Relaxed point defects in MoPt3Si4 (Pnma)

Each is one defect in a periodic cell, named by the atoms that it adds and removes. Nearby atoms may have rearranged, and its site needn't be the most stable one. Unless it was free, the lattice is the bulk crystal's, which may come from another functional.

One interstitial C atom (CMo16Pt48Si64), relaxed in r2SCAN with the lattice free:
129
Lattice="5.5208 0.0001 24.4156 0.0126 7.0411 -24.4184 -0.0252 0.0001 48.8368" pbc="T T T"
Pt 0.041 6.162 -14.034
Si 1.906 6.17 -9.558
Pt 0.01 2.617 -8.099
Pt 0.01 6.182 -8.099
Mo 2.752 6.157 -7.098
Si 0.93 4.4 -6.797
Pt 2.718 6.14 -4.119
Si 1.012 4.4 -3.573
Pt 2.746 4.4 -1.781
Si 1.776 2.627 -0.478
Si 1.776 6.172 -0.478
Pt 0.021 2.651 1.156
Pt 0.021 6.148 1.156
Pt 2.779 6.163 1.811
Si 0.883 0.885 2.669
Si 0.882 4.4 2.665
Si 4.536 6.159 3.558
Pt 2.779 4.4 4.128
Mo 0.025 0.883 5.124
Mo 0.026 4.4 5.123
Si 1.842 2.639 5.498
Si 1.842 6.161 5.498
Si 4.609 6.162 6.695
Mo 2.795 4.4 7.062
Pt 0.017 0.881 8.059
Pt 0.017 4.4 8.056
Si 1.776 2.64 8.635
Si 1.776 6.159 8.635
Si 3.653 4.4 9.52
Pt 0.029 2.641 10.377
Pt 0.029 6.158 10.377
Pt 2.797 2.64 11.011
Pt 2.797 6.159 11.011
Si 0.997 0.884 11.715
Si 0.999 4.4 11.715
Si 4.55 2.637 12.669
Si 4.55 6.162 12.669
Pt 2.748 0.887 13.372
Pt 2.754 4.4 13.371
Pt 5.514 4.4 13.996
Si 1.9 2.648 14.872
Si 1.9 6.151 14.872
Si 3.773 0.877 15.752
Si 3.789 4.4 15.767
Mo 2.751 2.644 17.332
Mo 2.751 6.155 17.332
Si 0.931 0.932 17.679
Si 0.92 4.4 17.709
Si 3.632 0.827 18.915
Si 3.641 4.4 18.949
C 5.504 4.4 19.244
Mo 5.49 2.383 19.309
Mo 5.49 6.417 19.309
Pt 2.745 2.645 20.29
Pt 2.745 6.154 20.29
Si 0.972 0.968 20.896
Si 0.974 4.4 20.859
Si 4.624 2.547 21.756
Si 4.624 6.253 21.756
Pt 2.726 0.891 22.608
Pt 2.726 4.4 22.612
Pt 5.487 4.4 23.133
Pt 5.496 0.842 23.267
Si 1.765 2.65 23.953
Si 1.765 6.15 23.953
Si 3.739 0.879 24.903
Si 3.76 4.4 24.873
Pt 0.009 2.644 25.615
Pt 0.009 6.156 25.615
Pt 2.784 2.648 26.227
Pt 2.784 6.152 26.227
Si 0.87 0.874 27.087
Si 0.868 4.4 27.1
Si 4.522 2.642 27.974
Si 4.522 6.158 27.974
Pt 2.767 0.88 28.547
Pt 2.768 4.4 28.551
Mo 0.012 0.876 29.542
Mo 0.011 4.4 29.553
Si 1.825 2.639 29.916
Si 1.825 6.161 29.916
Si 4.595 2.64 31.109
Si 4.595 6.16 31.109
Mo 2.781 0.88 31.482
Mo 2.779 4.4 31.481
Pt 0.005 0.878 32.477
Pt 0.004 4.4 32.483
Si 1.761 2.639 33.055
Si 1.761 6.161 33.055
Si 3.643 0.881 33.938
Si 3.643 4.4 33.938
Pt 0.016 2.638 34.803
Pt 2.782 2.64 35.431
Pt 2.782 6.16 35.431
Si 0.984 0.875 36.133
Si 0.983 4.4 36.134
Si 4.534 2.642 37.079
Si 4.534 6.157 37.079
Pt 2.736 0.872 37.791
Pt 2.731 4.4 37.793
Pt 5.502 0.89 38.408
Pt 5.504 4.4 38.402
Si 1.881 2.629 39.279
Si 3.76 0.881 40.17
Si 3.749 4.4 40.162
Pt 5.511 2.665 40.727
Pt 5.511 6.135 40.727
Mo 2.727 2.642 41.739
Si 0.919 0.827 42.097
Si 3.619 0.932 43.333
Si 3.649 4.4 43.326
Mo 5.466 2.682 43.699
Mo 5.466 6.118 43.699
Pt 2.693 2.66 44.718
Si 0.959 0.791 45.315
Si 4.611 2.664 46.159
Si 4.611 6.136 46.159
Pt 2.713 0.867 47.026
Pt 5.484 0.916 47.685
Pt 5.488 4.4 47.666
Si 3.726 0.88 49.321
Si 3.728 4.4 49.319
Pt 2.754 2.637 50.648
Si 4.511 2.641 52.394
Pt 2.755 0.879 52.966
Si 4.584 2.638 55.532
Mo 2.768 0.879 55.9
Si 3.63 0.878 58.357
Pt 5.49 0.868 62.826
